Relaxed structures: Fm-3m DyH2(111) on Fm-3m HfN(100)

7 cells of DyH2(111) on 8 of HfN(100), with [1-21] along [011]; the film is strained by +0.9% and −0.2% in the plane and +0.0% along its normal. The learned potential PET-MAD placed the film on the substrate, for up to three pairs of terminations. DFT then relaxed up to 6 Å on each side of the interface, with the rest of the substrate held and the rest of the film rigid, and the same atoms of each slab alone.

The interface (28 Dy, 56 H, 48 Hf and 48 N atoms), relaxed in r2SCAN+rVV10:
180
Lattice="-6.3839 0 0 -3.192 -12.7679 0 0 0 38.4" pbc="T T F"
N -6.377 -9.576 7.181
N -3.185 -9.576 7.181
N -6.377 -6.384 7.181
N -3.185 -6.384 7.181
N -6.377 -3.192 7.181
N -3.185 -3.192 7.181
N -6.377 0 7.181
N -3.185 0 7.181
Hf -7.975 -11.172 7.382
Hf -4.783 -11.172 7.382
Hf -7.975 -7.98 7.382
Hf -4.783 -7.98 7.382
Hf -4.783 -4.788 7.382
Hf -1.591 -4.788 7.382
Hf -4.783 -1.596 7.382
Hf -1.591 -1.596 7.382
N -7.976 -11.172 9.52
N -4.784 -11.172 9.52
Hf -6.382 -9.577 9.542
Hf -3.19 -9.577 9.542
N -7.976 -7.98 9.52
N -4.784 -7.98 9.52
Hf -6.382 -6.385 9.542
Hf -3.19 -6.385 9.542
N -4.784 -4.788 9.52
N -1.592 -4.788 9.52
Hf -6.382 -3.193 9.542
Hf -3.19 -3.193 9.542
N -4.784 -1.597 9.52
N -1.592 -1.597 9.52
Hf -6.382 -0.001 9.542
Hf -3.19 -0.001 9.542
Hf -7.98 -11.172 11.793
Hf -4.788 -11.172 11.793
N -6.384 -9.576 11.793
N -3.192 -9.576 11.793
Hf -7.98 -7.98 11.793
Hf -4.788 -7.98 11.793
N -6.384 -6.384 11.793
N -3.192 -6.384 11.793
Hf -4.788 -4.788 11.793
Hf -1.596 -4.788 11.793
N -6.384 -3.192 11.793
N -3.192 -3.192 11.793
Hf -4.788 -1.596 11.793
Hf -1.596 -1.596 11.793
N -3.192 0 11.793
N 0 0 11.793
N -7.982 -11.172 14.038
N -4.789 -11.168 14.027
N -7.98 -7.981 14.046
N -4.79 -7.978 14.046
N -4.792 -4.791 14.039
N -1.595 -4.796 14.027
N -4.791 -1.598 14.03
N -1.596 -1.594 14.015
Hf -6.388 -12.766 14.064
Hf -3.192 -12.758 14.071
Hf -6.385 -9.579 14.071
Hf -3.191 -9.565 14.08
Hf -6.383 -6.395 14.077
Hf -3.193 -6.381 14.072
Hf -6.385 -3.203 14.075
Hf -3.196 -3.198 14.069
N -6.376 -12.762 16.269
Hf -7.977 -11.156 16.329
Hf -4.79 -11.175 16.308
N -6.383 -9.566 16.349
N -3.194 -9.583 16.346
Hf -7.977 -7.971 16.344
Hf -4.783 -7.993 16.34
N -6.383 -6.379 16.349
Hf -4.783 -4.802 16.326
Hf -1.603 -4.788 16.31
N -6.393 -3.193 16.317
N -3.194 -3.195 16.319
Hf -4.789 -1.592 16.314
Hf -1.61 -1.607 16.299
N -0.013 -0.004 16.309
N -3.194 -6.396 16.351
Hf -3.19 -12.755 18.507
N -4.786 -11.234 18.547
Hf -6.376 -3.204 18.512
Hf -3.231 -3.168 18.523
Hf -3.229 -0.04 18.48
N -7.999 -11.153 18.647
Hf -6.366 -9.654 18.592
Hf -3.164 -9.517 18.568
N -4.791 -8.034 18.614
N -7.983 -7.926 18.62
Hf -6.36 -6.437 18.576
Hf -3.17 -6.312 18.591
N -4.808 -4.813 18.636
N -1.591 -4.726 18.553
N -4.829 -1.601 18.64
N -1.587 -1.601 18.57
H -3.488 -0.095 20.384
H -2.874 -5.586 20.543
H -9.317 -12.618 20.555
H -6.062 -10.388 20.554
H -2.912 -9.129 20.574
H -6.092 -6.849 20.576
H -6.118 -3.334 20.553
Dy -8.082 -10.826 21.297
Dy -4.879 -5.108 21.272
Dy -4.856 -1.589 21.253
Dy -4.929 -12.398 21.424
Dy -4.934 -8.709 21.362
Dy -8.123 -7.269 21.35
Dy -1.749 -3.573 21.378
H -3.845 -10.64 22.043
H -7.056 -5.334 22.022
H -0.715 -1.598 21.956
H -7.026 -8.983 22.069
H -3.838 -6.984 22.059
H -3.844 -3.387 22.083
H -7.033 -12.541 22.191
H -8.116 -10.73 23.545
H -4.925 -5.234 23.532
H -1.736 -3.441 23.55
H -4.934 -1.6 23.521
H -4.913 -12.524 23.576
H -4.923 -8.873 23.56
H -8.109 -7.092 23.553
Dy -7.069 -12.552 24.304
Dy -3.844 -10.694 24.296
Dy -7.043 -8.909 24.293
Dy -3.848 -7.056 24.287
Dy -7.042 -5.265 24.281
Dy -3.87 -3.413 24.287
Dy -0.672 -1.606 24.261
H -9.185 -12.546 25.033
H -5.972 -10.723 25.044
H -2.781 -8.886 25.044
H -5.973 -7.074 25.037
H -2.781 -5.24 25.04
H -5.987 -3.425 25.03
H -2.783 -1.601 25.043
H -7.045 -12.541 26.515
H -3.853 -10.717 26.515
H -7.045 -8.893 26.515
H -3.853 -7.069 26.515
H -7.045 -5.245 26.515
H -3.853 -3.421 26.515
H -0.661 -1.597 26.515
Dy -9.166 -12.543 27.259
Dy -5.974 -10.719 27.259
Dy -2.782 -8.895 27.259
Dy -5.974 -7.071 27.259
Dy -2.782 -5.247 27.259
Dy -5.974 -3.423 27.259
Dy -2.782 -1.599 27.259
H -4.903 -12.539 28.031
H -8.095 -10.715 28.031
H -4.903 -8.891 28.031
H -8.095 -7.067 28.031
H -4.903 -5.243 28.031
H -1.711 -3.419 28.031
H -4.903 -1.595 28.031
H -9.163 -12.538 29.551
H -5.971 -10.714 29.551
H -2.779 -8.89 29.551
H -5.971 -7.066 29.551
H -2.779 -5.242 29.551
H -5.971 -3.418 29.551
H -2.779 -1.594 29.551
Dy -4.897 -12.539 30.221
Dy -8.089 -10.715 30.221
Dy -4.897 -8.891 30.221
Dy -8.089 -7.067 30.221
Dy -4.897 -5.243 30.221
Dy -1.705 -3.419 30.221
Dy -4.897 -1.595 30.221
H -7.016 -12.533 31.149
H -3.824 -10.709 31.149
H -7.016 -8.885 31.149
H -3.824 -7.061 31.149
H -7.016 -5.237 31.149
H -3.824 -3.413 31.149
H -0.632 -1.589 31.149

The strained slab of Fm-3m DyH2(111) alone (28 Dy and 56 H atoms), relaxed in r2SCAN+rVV10:
84
Lattice="-6.3839 0 0 -3.192 -12.7679 0 0 0 24" pbc="T T F"
H -9.185 -12.542 6.696
H -5.993 -10.718 6.696
H -2.801 -8.894 6.696
H -5.993 -7.07 6.696
H -2.8 -5.246 6.696
H -5.992 -3.422 6.696
H -2.801 -1.598 6.696
Dy -4.924 -12.541 7.637
Dy -8.116 -10.717 7.637
Dy -4.925 -8.893 7.637
Dy -8.116 -7.069 7.637
Dy -4.924 -5.245 7.637
Dy -1.732 -3.421 7.637
Dy -4.924 -1.597 7.637
H -7.045 -12.542 8.253
H -3.853 -10.718 8.253
H -7.045 -8.894 8.253
H -3.853 -7.07 8.253
H -7.045 -5.246 8.253
H -3.853 -3.422 8.253
H -0.661 -1.598 8.253
H -4.919 -12.543 9.781
H -8.111 -10.718 9.781
H -4.919 -8.895 9.781
H -8.111 -7.071 9.781
H -4.919 -5.247 9.781
H -1.727 -3.423 9.781
H -4.919 -1.599 9.781
Dy -7.04 -12.542 10.52
Dy -3.847 -10.718 10.52
Dy -7.039 -8.894 10.52
Dy -3.847 -7.071 10.52
Dy -7.039 -5.247 10.52
Dy -3.847 -3.422 10.52
Dy -0.655 -1.598 10.52
H -9.161 -12.542 11.282
H -5.969 -10.718 11.282
H -2.777 -8.894 11.282
H -5.969 -7.07 11.282
H -2.777 -5.246 11.282
H -5.969 -3.422 11.282
H -2.777 -1.598 11.282
H -7.04 -12.54 12.749
H -3.848 -10.716 12.749
H -7.04 -8.892 12.749
H -3.848 -7.068 12.749
H -7.04 -5.244 12.749
H -3.848 -3.42 12.749
H -0.656 -1.596 12.749
Dy -9.161 -12.542 13.493
Dy -5.969 -10.718 13.493
Dy -2.777 -8.894 13.493
Dy -5.969 -7.07 13.493
Dy -2.777 -5.246 13.493
Dy -5.969 -3.422 13.493
Dy -2.777 -1.598 13.493
H -4.897 -12.538 14.266
H -8.089 -10.714 14.266
H -4.897 -8.89 14.266
H -8.089 -7.066 14.266
H -4.897 -5.242 14.266
H -1.706 -3.418 14.266
H -4.897 -1.594 14.266
H -9.158 -12.537 15.785
H -5.966 -10.713 15.785
H -2.774 -8.889 15.785
H -5.966 -7.065 15.785
H -2.774 -5.241 15.785
H -5.966 -3.417 15.785
H -2.774 -1.593 15.785
Dy -4.892 -12.538 16.456
Dy -8.084 -10.714 16.456
Dy -4.892 -8.89 16.456
Dy -8.084 -7.066 16.456
Dy -4.892 -5.242 16.456
Dy -1.7 -3.418 16.456
Dy -4.892 -1.594 16.456
H -7.011 -12.532 17.384
H -3.819 -10.708 17.384
H -7.011 -8.884 17.384
H -3.819 -7.06 17.384
H -7.011 -5.236 17.384
H -3.819 -3.412 17.384
H -0.627 -1.588 17.384
